Relaxed surfaces of HgSn9Se18 (C2/m)

Miller indices refer to the conventional cell with roughly a = 20.0 Å, b = 11.6 Å, c = 13.2 Å, beta = 99.7°. A slab's termination, or an adsorbate's site, needn't be the most stable one. Unless it was free, the lattice is the bulk crystal's, which may come from another functional.

A (001) slab (4 Hg, 72 Se and 36 Sn atoms), relaxed in r2SCAN+rVV10:
112
Lattice="11.5563 0 0 0.0233 20.0026 0 0 0 27.3326" pbc="T T F"
Hg 0.034 0.025 6.009
Se 0.021 2.238 8.828
Se 3.89 2.243 8.769
Se 7.769 2.223 8.831
Se 1.981 5.611 8.84
Se 5.816 5.61 8.837
Se 0.079 8.909 8.843
Se 7.725 8.91 8.844
Se 2 12.224 8.841
Se 5.813 12.222 8.842
Se 9.684 12.246 8.775
Se 0.05 15.608 8.835
Se 7.77 15.604 8.835
Se 1.97 18.897 8.826
Se 5.868 18.904 8.832
Se 9.676 5.585 8.869
Se 3.905 8.915 8.897
Se 3.911 15.575 8.866
Se 9.682 18.906 8.877
Sn 5.792 3.337 10.348
Sn 0.037 0.02 10.431
Sn 7.743 0.019 10.447
Sn 3.893 0.057 10.354
Sn 2.002 3.34 10.358
Sn 9.673 3.331 10.391
Sn 0.071 6.706 10.395
Sn 7.728 6.706 10.394
Sn 9.682 10.063 10.363
Sn 0.024 13.341 10.357
Sn 3.909 13.329 10.394
Sn 7.791 13.338 10.359
Sn 1.963 16.703 10.391
Sn 5.86 16.702 10.388
Sn 9.687 16.691 10.449
Sn 3.899 6.692 10.456
Sn 1.979 10.024 10.458
Sn 5.829 10.024 10.464
Se 1.972 1.135 11.969
Se 5.806 1.142 11.975
Se 9.676 1.144 12.005
Se 3.901 4.448 11.979
Se 7.72 4.449 11.965
Se 0.073 4.455 11.971
Se 1.961 7.793 12.023
Se 5.841 7.79 12.024
Se 9.678 7.836 11.971
Se 0.039 11.147 11.985
Se 7.771 11.145 11.987
Se 3.903 11.154 12.026
Se 1.954 14.454 11.968
Se 5.864 14.452 11.968
Se 9.688 14.455 11.981
Se 0.073 17.801 12.006
Se 3.916 17.832 11.968
Se 7.747 17.792 12.015
Hg 9.675 5.579 13.666
Hg 3.909 15.58 13.666
Se 0.023 0.012 15.345
Se 3.891 0.003 15.307
Se 7.756 0.01 15.348
Se 1.953 3.367 15.309
Se 5.833 3.364 15.31
Se 9.675 10.013 15.328
Se 0.071 13.368 15.318
Se 7.745 13.358 15.326
Se 9.672 3.321 15.361
Se 0.074 6.708 15.368
Se 3.894 6.709 15.354
Se 7.722 6.702 15.362
Se 1.989 10.015 15.358
Se 5.823 10.023 15.363
Se 3.902 13.328 15.365
Se 1.954 16.708 15.365
Se 5.864 16.705 15.365
Se 9.686 16.704 15.352
Sn 1.966 1.133 16.868
Sn 5.816 1.133 16.874
Sn 0.066 4.451 16.939
Sn 3.895 4.465 16.877
Sn 7.724 4.451 16.937
Sn 9.677 7.826 16.942
Sn 0.052 11.138 16.886
Sn 7.757 11.137 16.901
Sn 1.957 14.458 16.945
Sn 5.855 14.457 16.942
Sn 9.687 14.469 16.883
Sn 3.909 17.831 16.938
Sn 9.669 1.094 16.97
Sn 2.002 7.82 16.984
Sn 5.792 7.817 16.975
Sn 3.901 11.1 16.979
Sn 0.026 17.821 16.973
Sn 7.793 17.818 16.975
Se 3.89 2.242 18.436
Se 0.069 2.247 18.489
Se 7.716 2.249 18.49
Se 1.978 5.547 18.495
Se 5.813 5.546 18.492
Se 9.674 5.573 18.464
Se 0.025 8.934 18.502
Se 7.773 8.919 18.505
Se 1.95 12.256 18.5
Se 5.848 12.263 18.506
Se 9.692 12.253 18.456
Se 0.048 15.556 18.497
Se 3.906 15.584 18.466
Se 7.768 15.552 18.498
Se 2.005 18.938 18.49
Se 5.817 18.935 18.492
Se 3.904 8.914 18.564
Se 9.69 18.914 18.558
Hg 7.76 11.132 21.324

A (001) slab (2 Hg, 36 Se and 18 Sn atoms), relaxed in r2SCAN+rVV10 with the first 21 atoms held:
56
Lattice="11.5446 0 0 5.7723 10.0114 0 0 0 25.6802" pbc="T T F"
Sn 5.772 3.373 10.362
Sn 9.661 3.408 10.414
Sn 13.428 3.408 10.414
Sn 11.545 6.657 10.352
Sn 9.623 9.986 10.406
Sn 13.466 9.986 10.406
Sn 7.719 6.675 10.492
Sn 15.37 6.675 10.492
Sn 11.545 0.024 10.648
Se 3.842 2.243 11.974
Se 7.702 2.243 11.974
Se 5.772 5.535 12.026
Se 9.654 5.588 12.022
Se 13.436 5.588 12.022
Se 11.545 8.861 11.985
Se 11.545 2.319 12.075
Se 7.764 8.897 12.083
Se 15.325 8.897 12.083
Hg 5.772 1.157 13.666
Se 1.992 3.429 15.25
Se 9.552 3.429 15.25
Hg 5.772 9.982 6.059
Se 11.545 4.459 8.8
Se 9.588 7.799 8.844
Se 13.502 7.799 8.844
Se 1.887 1.099 8.941
Se 5.772 1.108 8.858
Se 9.657 1.099 8.941
Se 3.846 4.492 8.853
Se 7.699 4.492 8.853
Se 5.772 7.833 8.991
Se 3.826 0.06 15.346
Se 7.719 0.06 15.346
Se 11.545 0.057 15.295
Se 5.772 3.443 15.35
Se 7.672 6.765 15.323
Se 11.545 6.777 15.285
Se 15.418 6.765 15.323
Sn 11.545 2.321 16.772
Sn 9.615 5.645 16.839
Sn 13.475 5.645 16.839
Sn 3.829 2.32 16.921
Sn 7.715 2.32 16.921
Sn 11.545 8.949 16.931
Sn 7.662 8.966 16.946
Sn 15.428 8.966 16.946
Sn 5.772 5.677 16.954
Se 1.895 1.238 18.439
Se 9.65 1.238 18.439
Se 11.545 4.514 18.376
Se 5.772 1.192 18.452
Se 3.82 4.528 18.47
Se 7.725 4.528 18.47
Se 9.635 7.84 18.469
Se 13.454 7.84 18.469
Se 5.772 7.875 18.531
